Relaxed surfaces of FeCo5 (P-3m1)

Miller indices refer to the conventional cell with roughly a = 4.0 Å, c = 4.9 Å. A slab's termination, or an adsorbate's site, needn't be the most stable one. Unless it was free, the lattice is the bulk crystal's, which may come from another functional.

A (21-32) slab (45 Co and 9 Fe atoms, net moment 113.1 μB), relaxed in r2SCAN:
54
Lattice="6.2904 0 0 -1.2754 9.2337 0 0 0 23.3418" pbc="T T F"
Fe 0.03 7.748 7.131
Co 3.188 0.054 7.214
Co 5.063 1.565 7.223
Co 0.673 3.084 7.173
Co 2.524 4.669 7.25
Co 4.38 6.229 7.232
Co 1.221 1.024 8.138
Co 2.463 7.198 8.146
Co 3.122 2.556 8.175
Fe 5.014 4.095 8.164
Co 0.59 5.672 8.196
Co 4.374 8.713 8.204
Co 1.261 3.599 9.348
Fe 3.77 0.52 9.393
Co 5.656 2.07 9.401
Co 3.133 5.154 9.407
Co 4.992 6.688 9.393
Co 0.593 8.223 9.367
Co 1.86 1.543 10.514
Co 3.72 3.081 10.513
Co 5.636 4.621 10.514
Fe 1.229 6.164 10.507
Co 3.103 7.699 10.522
Co 5.011 9.229 10.506
Co 4.391 1.035 11.682
Fe -0.022 2.574 11.671
Co 1.856 4.113 11.659
Co 3.769 5.637 11.669
Co -0.659 7.191 11.671
Co 1.202 8.745 11.673
Co 0.612 0.527 12.828
Co 2.527 2.067 12.828
Co 4.387 3.606 12.827
Co -0.039 5.153 12.836
Co 1.869 6.683 12.819
Fe 3.742 8.218 12.834
Co 0.591 3.078 13.941
Fe 2.477 4.628 13.948
Co -0.02 7.694 13.949
Co 1.839 9.228 13.934
Co 4.986 1.55 13.994
Co 4.378 6.158 13.975
Co 0.597 5.668 15.138
Co 4.381 8.71 15.146
Fe 1.233 1.054 15.178
Co 3.125 2.592 15.166
Co 5.026 4.125 15.204
Co 2.508 7.184 15.196
Co 3.723 0.479 16.092
Co 1.184 3.583 16.119
Co 3.059 5.094 16.127
Co 0.592 8.153 16.11
Co 5.574 2.064 16.169
Fe 4.942 6.633 16.211

A (01-11) slab (20 Co and 4 Fe atoms, net moment 50.4 μB), relaxed in r2SCAN with the first 12 atoms held:
24
Lattice="3.9715 0 0 -1.9858 5.9687 0 0 0 23.9964" pbc="T T F"
Fe 1.986 1.982 9.896
Co 0 3.992 9.881
Co 1.986 5.94 9.91
Co 0 1.983 11.298
Co 1.986 3.963 11.304
Co 0 5.957 11.301
Co 0 0.006 12.692
Co 1.986 1.953 12.721
Fe 0 3.964 12.707
Co 0 1.971 14.112
Co 1.986 3.965 14.109
Co 0 5.945 14.115
Fe 0 0.063 7.094
Co 1.986 1.955 7.145
Co 0 3.925 7.166
Co 1.986 3.986 8.43
Co 0 5.953 8.424
Co 0 1.978 8.463
Fe 1.986 5.941 15.546
Co 1.986 1.974 15.59
Co 0 3.961 15.611
Co 0 1.943 16.841
Co 1.986 3.973 16.84
Co 0 5.962 16.843

A (22-41) slab (55 Co and 11 Fe atoms, net moment 137.6 μB), relaxed in r2SCAN with the first 26 atoms held:
66
Lattice="6.8789 0 0 3.4394 9.9563 0 0 0 24.6812" pbc="T T F"
Co 5.732 6.002 10.318
Co 3.439 6.774 10.475
Co 8.025 7.546 10.632
Co 5.732 8.373 10.801
Fe 3.439 9.164 10.962
Co 4.586 -0.001 11.123
Co 2.293 0.826 11.291
Co 6.879 1.598 11.448
Co 4.586 2.37 11.605
Co 2.293 3.197 11.774
Fe 6.879 3.988 11.935
Co 4.586 4.779 12.096
Co 2.293 5.606 12.264
Co 6.879 6.378 12.421
Co 4.586 7.15 12.578
Co 9.172 7.977 12.747
Fe 6.879 8.768 12.908
Co 4.586 9.559 13.069
Co 5.732 0.43 13.237
Co 3.439 1.202 13.394
Co 1.146 1.974 13.551
Co 5.732 2.801 13.72
Fe 3.439 3.592 13.881
Co 8.025 4.383 14.042
Co 5.732 5.21 14.21
Co 3.439 5.982 14.367
Fe 3.591 9.867 7.214
Co 4.684 0.856 7.356
Co 2.364 1.569 7.481
Co 6.929 2.34 7.657
Co 4.624 3.184 7.785
Co 2.357 3.975 7.915
Fe 6.893 4.751 8.024
Co 4.581 5.565 8.244
Co 2.303 6.361 8.418
Co 6.87 7.139 8.609
Co 4.578 7.952 8.672
Co 9.157 8.74 8.828
Fe 6.844 9.529 8.911
Co 1.161 0.395 9.201
Co 5.744 1.203 9.368
Co 3.465 1.977 9.515
Co 1.181 2.787 9.647
Co 5.766 3.598 9.828
Fe 3.454 4.379 9.977
Co 8.021 5.172 10.132
Co 8.035 6.755 14.552
Co 5.741 7.586 14.701
Fe 3.427 8.37 14.859
Co 7.992 9.153 15.005
Co 2.256 0.037 15.217
Co 6.841 0.818 15.296
Co 4.551 1.599 15.492
Co 2.322 2.435 15.715
Fe 6.914 3.21 15.873
Co 4.613 3.984 15.994
Co 2.302 4.789 16.09
Co 6.879 5.608 16.236
Co 4.588 6.389 16.408
Co 9.187 7.192 16.603
Fe 6.865 8.008 16.812
Co 4.529 8.745 16.921
Co 9.145 9.56 17.048
Co 3.423 0.44 17.195
Co 1.039 1.152 17.277
Co 5.597 1.977 17.458

A (01-14) slab (45 Co and 9 Fe atoms, net moment 113 μB), relaxed in r2SCAN:
54
Lattice="3.9715 0 0 0 14.597 0 0 0 23.3835" pbc="T T F"
Fe 1.986 11.285 7.131
Co 1.986 1.564 7.249
Co 1.986 4.01 7.196
Co 1.986 8.85 7.247
Co 1.986 13.735 7.242
Co 1.986 6.443 7.256
Co 0 4.878 8.13
Fe 0 0.015 8.199
Co 0 2.454 8.2
Co 0 7.297 8.218
Co 0 9.738 8.165
Co 0 12.146 8.208
Co 1.986 0.804 9.425
Fe 1.986 3.237 9.381
Co 1.986 5.655 9.419
Co 1.986 8.112 9.403
Co 1.986 10.542 9.383
Co 1.986 12.956 9.406
Co 0 4.059 10.532
Fe 0 6.491 10.524
Co 0 8.93 10.539
Co 0 11.36 10.507
Co 0 13.781 10.544
Co 0 1.618 10.554
Co 1.986 2.427 11.692
Co 1.986 4.857 11.708
Co 1.986 7.299 11.693
Fe 1.986 9.725 11.692
Co 1.986 12.152 11.69
Co 1.986 14.594 11.676
Co 0 3.235 12.829
Co 0 5.67 12.84
Co 0 10.52 12.844
Co 0 0.794 12.851
Co 0 8.09 12.876
Fe 0 12.959 12.859
Fe 1.986 1.616 14.002
Co 1.986 4.049 13.959
Co 1.986 6.494 13.977
Co 1.986 8.908 14
Co 1.986 11.338 13.98
Co 1.986 13.795 13.965
Co 0 2.399 15.184
Fe 0 4.839 15.185
Co 0 7.304 15.176
Co 0 9.712 15.218
Co 0 12.154 15.165
Co 0 14.572 15.253
Co 1.986 3.289 16.135
Co 1.986 5.715 16.142
Co 1.986 10.6 16.137
Co 1.986 13.008 16.128
Co 1.986 0.844 16.188
Fe 1.986 8.165 16.252

A (21-31) slab (45 Co and 9 Fe atoms, net moment 112.6 μB), relaxed in r2SCAN with the first 20 atoms held:
54
Lattice="6.2904 0 0 0.0217 8.433 0 0 0 25.2345" pbc="T T F"
Co 4.409 2.342 10.628
Fe 5.037 0.003 10.838
Co 5.686 6.097 11.049
Co 6.285 3.737 11.251
Co 0.638 1.409 11.467
Co 1.302 7.515 11.682
Co 1.902 5.154 11.884
Fe 2.529 2.815 12.095
Co 3.157 0.476 12.305
Co 3.778 6.549 12.507
Co 4.421 4.221 12.723
Co 5.064 1.894 12.939
Co 5.684 7.966 13.14
Fe 0.022 5.627 13.351
Co 0.649 3.288 13.562
Co 1.248 0.928 13.763
Co 1.913 7.033 13.979
Co 2.556 4.706 14.195
Co 3.155 2.346 14.396
Fe 3.783 0.006 14.607
Fe 0.008 0.008 7.215
Co 0.692 6.057 7.411
Co 1.315 3.701 7.643
Co 1.94 1.359 7.827
Co 2.519 7.468 7.976
Co 3.156 5.145 8.171
Fe 3.807 2.794 8.333
Co 4.382 0.442 8.573
Co 5.031 6.562 8.649
Co 5.664 4.241 8.937
Co 6.254 1.904 8.987
Co 0.643 7.97 9.396
Fe 1.283 5.604 9.59
Co 1.914 3.246 9.822
Co 2.505 0.914 10.027
Co 3.179 7.025 10.226
Co 3.821 4.707 10.415
Co 4.421 6.102 14.818
Co 5.024 3.748 15.021
Co 5.658 1.429 15.185
Co 0.034 7.551 15.455
Co 0.637 5.186 15.624
Fe 1.278 2.82 15.861
Co 1.943 0.455 16.15
Co 2.556 6.548 16.361
Co 3.18 4.217 16.522
Co 3.792 1.903 16.713
Co 4.404 7.995 16.858
Fe 5.061 5.665 17.099
Co 5.688 3.308 17.261
Co 6.28 0.985 17.384
Co 0.646 7.069 17.616
Co 1.244 4.689 17.807
Co 1.857 2.35 18.038
